Relaxed structures: Fm-3m Au(111) on R-3c InF3(0001)

6 cells of Au(111) on 2 of InF3(0001), with [1-21] along [11-20]; the film is strained by +0.9% and +0.9% in the plane and −1.4% along its normal. The learned potential PET-MAD placed the film on the substrate, for up to three pairs of terminations. DFT then relaxed up to 6 Å on each side of the interface, with the rest of the substrate held and the rest of the film rigid, and the same atoms of each slab alone.

The interface (Au30F48In16), relaxed in r2SCAN+rVV10:
94
Lattice="-2.5413 4.4017 0 -7.6241 -4.4017 0 0 0 43.2" pbc="T T F"
F -7.574 -0.059 6.894
F -2.084 1.088 6.996
F -2.796 3.577 7
F -5.333 1.786 7.133
F -6.876 -2.542 7.153
F -4.351 -0.766 7.31
In -8.661 -1.655 7.746
In -2.245 -0.776 7.844
In -4.901 -2.673 7.9
F -8.604 -0.086 9.247
F -5.869 -1.537 9.434
F -0.878 1.467 9.405
F -3.448 3.019 9.393
F -3.274 -0.027 9.54
F -6.116 1.396 9.512
In -5.061 -0.015 10.618
In -0.014 0.021 10.664
F -6.756 -2.97 11.866
F -4.277 -1.467 11.866
F -6.756 0.036 11.866
F -1.673 0.036 11.866
F -4.215 1.431 11.866
F -1.736 2.934 11.866
In -5.083 -2.934 13.101
In -2.541 1.467 13.101
F -5.951 -1.503 14.336
F -8.43 0 14.336
F -3.347 0 14.336
F -5.951 1.503 14.336
F -0.868 1.503 14.336
F -3.409 2.898 14.336
In -7.624 -1.467 15.571
In -2.541 -1.467 15.571
F -6.819 -2.934 16.806
F -9.297 -1.431 16.806
F -4.215 -1.431 16.806
F -6.756 -0.036 16.806
F -1.673 -0.036 16.806
F -4.277 1.467 16.806
In -5.083 0 18.041
In 0 0 18.041
F -5.888 -1.467 19.276
F -8.492 0.036 19.276
F -3.409 0.036 19.276
F -5.951 1.431 19.276
F -0.868 1.431 19.276
F -3.347 2.934 19.276
In -7.61 1.466 20.544
In -2.552 1.469 20.47
F -6.894 -2.909 21.537
F -4.011 -1.513 21.637
F -4.194 1.518 21.735
F -7.034 -0.062 21.849
F -1.616 0.153 21.774
F -1.864 2.912 21.825
In -7.803 -1.717 22.969
In -2.351 -1.35 22.957
F -5.815 -1.872 23.676
F -3.577 0 24.013
F -5.919 1.657 24.098
F -0.838 1.41 24.408
F -3.497 2.975 24.443
F -7.714 -0.278 24.518
In -5.5 -0.21 24.805
Au -0.941 1.348 26.768
Au -3.478 2.807 26.793
Au -8.563 -0.132 26.902
Au -3.472 -0.11 26.911
Au -6.009 -1.665 27.025
Au -6.009 1.379 27.049
Au -6.877 -3.1 29.241
Au -1.734 -0.126 29.168
Au -1.757 2.769 29.167
Au -4.291 -1.559 29.303
Au -6.88 -0.13 29.296
Au -4.256 1.385 29.266
Au -7.671 -1.611 31.576
Au -5.13 -0.143 31.576
Au -7.671 1.324 31.576
Au -2.588 1.324 31.576
Au -5.13 2.791 31.576
Au -2.588 4.258 31.576
Au -5.975 -1.615 33.913
Au -8.517 -0.148 33.913
Au -3.434 -0.148 33.913
Au -5.975 1.319 33.913
Au -0.893 1.319 33.913
Au -3.434 2.787 33.913
Au -6.821 -3.082 36.302
Au -4.279 -1.614 36.302
Au -6.821 -0.147 36.302
Au -1.738 -0.147 36.302
Au -4.279 1.32 36.302
Au -1.738 2.787 36.302

The strained slab of Fm-3m Au(111) alone (Au30), relaxed in r2SCAN+rVV10:
30
Lattice="-2.5413 4.4017 0 -7.6241 -4.4017 0 0 0 23.04" pbc="T T F"
Au -6.003 -1.547 6.846
Au -8.543 -0.081 6.845
Au -3.461 -0.081 6.846
Au -6.002 1.388 6.846
Au -0.919 1.385 6.845
Au -3.46 2.853 6.845
Au -6.855 -3.014 9.196
Au -4.314 -1.547 9.196
Au -6.855 -0.079 9.196
Au -1.772 -0.08 9.196
Au -4.314 1.387 9.196
Au -1.772 2.854 9.196
Au -7.697 -1.561 11.525
Au -5.156 -0.094 11.525
Au -7.697 1.373 11.525
Au -2.615 1.373 11.525
Au -5.156 2.841 11.525
Au -2.615 4.308 11.525
Au -6.001 -1.565 13.861
Au -8.543 -0.098 13.861
Au -3.46 -0.098 13.861
Au -6.001 1.369 13.861
Au -0.919 1.369 13.861
Au -3.46 2.836 13.861
Au -6.847 -3.032 16.25
Au -4.306 -1.565 16.25
Au -6.847 -0.097 16.25
Au -1.764 -0.097 16.25
Au -4.306 1.37 16.25
Au -1.764 2.837 16.25
